Relaxed surfaces of Ga2PSe (P-3m1)

Miller indices refer to the conventional cell with roughly a = 3.8 Å, c = 14.2 Å. A slab's termination, or an adsorbate's site, needn't be the most stable one. Unless it was free, the lattice is the bulk crystal's, which may come from another functional.

A (0001) slab (4 Ga, 2 P and 2 Se atoms), relaxed in r2SCAN+rVV10:
8
Lattice="3.8129 0 0 -1.9065 3.3021 0 0 0 24.9087" pbc="T T F"
Se 0 2.201 6.97
Ga 1.906 1.101 8.08
P 1.906 1.101 10.37
Ga 0 0 11.231
Ga 0 0 13.678
P 0 2.201 14.539
Ga 0 2.201 16.829
Se 1.906 1.101 17.939
